Relaxed crystal structures

Mg2In3CrS8 (R-3m), relaxed in r2SCAN:
{"group": "R-3m", "cell": {"a": 7.55, "c": 18.364}, "sites": [["Mg", "6c", 0, 0, 0.3749], ["In", "9d", 0.5, 0, 0.5], ["Cr", "3a", 0, 0, 0], ["S", "6c", 0, 0, 0.2427], ["S", "18h", 0.1518, 0.8482, 0.08]]}

CrS (P42/mmc), relaxed in r2SCAN:
{"group": "P4_2/mmc", "cell": {"a": 3.53, "c": 6.474}, "sites": [["Cr", "2c", 0, 0.5, 0], ["S", "2e", 0, 0, 0.25]]}

CrS (Cmcm), relaxed in r2SCAN:
{"group": "Cmcm", "cell": {"a": 4.684, "b": 6.346, "c": 4.701}, "sites": [["Cr", "4c", 0, 0.1517, 0.25], ["S", "4c", 0, 0.751, 0.25]]}

MgCr3S4 (C2/c), relaxed in r2SCAN:
{"group": "C2/c", "cell": {"a": 7.478, "b": 12.066, "c": 6.066, "beta": 98.41}, "sites": [["Mg", "4a", 0, 0, 0], ["Cr", "4b", 0, 0.5, 0], ["Cr", "4c", 0.25, 0.25, 0], ["Cr", "4d", 0.25, 0.25, 0.5], ["S", "4e", 0, 0.1677, 0.25], ["S", "4e", 0, 0.6603, 0.25], ["S", "8f", 0.2507, 0.4107, 0.2407]]}

CrS (Fm-3m), relaxed in r2SCAN:
{"group": "Fm-3m", "cell": {"a": 5.051}, "sites": [["Cr", "4a", 0, 0, 0], ["S", "4b", 0.5, 0.5, 0.5]]}

CrS (P63/mmc), relaxed in r2SCAN:
{"group": "P6_3/mmc", "cell": {"a": 3.554, "c": 11.725}, "sites": [["Cr", "4f", "1/3", "2/3", 0.1244], ["S", "2a", 0, 0, 0], ["S", "2d", "1/3", "2/3", 0.75]]}

CrS (P21/c), relaxed in r2SCAN:
{"group": "P2_1/c", "cell": {"a": 3.909, "b": 5.841, "c": 6.063, "beta": 103.3}, "sites": [["Cr", "4e", 0.2051, 0.2347, 0.0223], ["S", "4e", 0.2453, 0.5736, 0.2596]]}

CrS (P21/c), relaxed in HSE06:
{"group": "P2_1/c", "cell": {"a": 3.948, "b": 5.888, "c": 6.189, "beta": 104.14}, "sites": [["Cr", "4e", 0.2321, 0.2435, 0.0089], ["S", "4e", 0.2479, 0.5702, 0.2539]]}
